Relaxed crystal structures

SrNi3In2 (P6/mmm), relaxed in r2SCAN:
{"group": "P6/mmm", "cell": {"a": 9.566, "c": 4.131}, "sites": [["Sr", "1a", 0, 0, 0], ["Sr", "2d", "1/3", "2/3", 0.5], ["Ni", "6l", 0.1834, 0.3668, 0], ["Ni", "3f", 0.5, 0, 0], ["In", "6k", 0.3214, 0, 0.5]]}

LaNi3In2 (P6/mmm), relaxed in r2SCAN:
{"group": "P6/mmm", "cell": {"a": 9.437, "c": 4.2}, "sites": [["La", "1a", 0, 0, 0], ["La", "2d", "1/3", "2/3", 0.5], ["Ni", "6l", 0.1872, 0.3744, 0], ["Ni", "3f", 0.5, 0, 0], ["In", "6k", 0.3167, 0, 0.5]]}

SrNi2In3 (P6/mmm), relaxed in r2SCAN:
{"group": "P6/mmm", "cell": {"a": 9.901, "c": 4.366}, "sites": [["Sr", "1a", 0, 0, 0], ["Sr", "2d", "1/3", "2/3", 0.5], ["Ni", "6l", 0.1811, 0.3622, 0], ["In", "3f", 0.5, 0, 0], ["In", "6k", 0.2928, 0, 0.5]]}

SrNi7In6 (Ibam), no spin, relaxed in r2SCAN:
{"group": "Ibam", "cell": {"a": 8.597, "b": 8.686, "c": 12.634}, "sites": [["Sr", "4b", 0.5, 0, 0.25], ["Ni", "4c", 0, 0, 0], ["Ni", "8j", 0.2749, 0.9202, 0], ["Ni", "16k", 0.1681, 0.1606, 0.1037], ["In", "8j", 0.9423, 0.327, 0], ["In", "16k", 0.1415, 0.8674, 0.1812]]}

SrLa2Ni9In6 (P6/mmm), relaxed in r2SCAN:
{"group": "P6/mmm", "cell": {"a": 9.568, "c": 4.115}, "sites": [["Sr", "1a", 0, 0, 0], ["La", "2d", "1/3", "2/3", 0.5], ["Ni", "6l", 0.1924, 0.3848, 0], ["Ni", "3f", 0.5, 0, 0], ["In", "6k", 0.3178, 0, 0.5]]}

SrNi2In2 (C2/m), relaxed in r2SCAN:
{"group": "C2/m", "cell": {"a": 10.706, "b": 4.133, "c": 4.987, "beta": 104.48}, "sites": [["Sr", "2a", 0, 0, 0], ["Ni", "4i", 0.2614, 0, 0.8789], ["In", "4i", 0.6558, 0, 0.5805]]}

CaNi2In2 (C2/m), relaxed in r2SCAN:
{"group": "C2/m", "cell": {"a": 10.252, "b": 4.023, "c": 4.999, "beta": 103.54}, "sites": [["Ca", "2a", 0, 0, 0], ["Ni", "4i", 0.2653, 0, 0.8832], ["In", "4i", 0.6516, 0, 0.5788]]}

LaNi2In2 (C2/m), relaxed in PBEsol:
{"group": "C2/m", "cell": {"a": 9.715, "b": 4.214, "c": 5.015, "beta": 103.82}, "sites": [["La", "2a", 0, 0, 0], ["Ni", "4i", 0.2641, 0, 0.8771], ["In", "4i", 0.6546, 0, 0.5848]]}

NaLaNi4In4 (P2/m), relaxed in PBEsol:
{"group": "P2/m", "cell": {"a": 9.986, "b": 4.069, "c": 5.01, "beta": 103.42}, "sites": [["La", "1a", 0, 0, 0], ["Na", "1e", 0.5, 0.5, 0], ["Ni", "2m", 0.2566, 0, 0.869], ["Ni", "2n", 0.2271, 0.5, 0.1073], ["In", "2n", 0.1537, 0.5, 0.5714], ["In", "2m", 0.3496, 0, 0.4053]]}

BaLaNi4In4 (P2/m), relaxed in PBEsol:
{"group": "P2/m", "cell": {"a": 10.136, "b": 4.257, "c": 4.989, "beta": 103.99}, "sites": [["La", "1a", 0, 0, 0], ["Ba", "1e", 0.5, 0.5, 0], ["Ni", "2m", 0.242, 0, 0.8725], ["Ni", "2n", 0.2253, 0.5, 0.1214], ["In", "2n", 0.1498, 0.5, 0.5824], ["In", "2m", 0.3355, 0, 0.4125]]}

NaCaPr6Ni16In16 (C2/m), relaxed in PBEsol:
{"group": "C2/m", "cell": {"a": 10.021, "b": 8.048, "c": 20.186, "beta": 104.52}, "sites": [["Ca", "2a", 0, 0, 0], ["Na", "2b", 0, 0.5, 0], ["Pr", "8j", 0.0027, 0.2506, 0.2505], ["Pr", "2c", 0, 0, 0.5], ["Pr", "2d", 0, 0.5, 0.5], ["In", "8j", 0.2946, 0.2492, 0.0753], ["Ni", "8j", 0.0648, 0.2498, 0.1185], ["Ni", "4i", 0.4469, 0, 0.1377], ["Ni", "4i", 0.9458, 0, 0.136], ["In", "4i", 0.2155, 0, 0.1744], ["In", "4i", 0.7158, 0, 0.1738], ["In", "4i", 0.2909, 0, 0.3255], ["In", "4i", 0.791, 0, 0.3252], ["Ni", "4i", 0.0611, 0, 0.364], ["Ni", "4i", 0.5612, 0, 0.3637], ["Ni", "8j", 0.4415, 0.25, 0.3868], ["In", "8j", 0.2118, 0.2502, 0.4247]]}
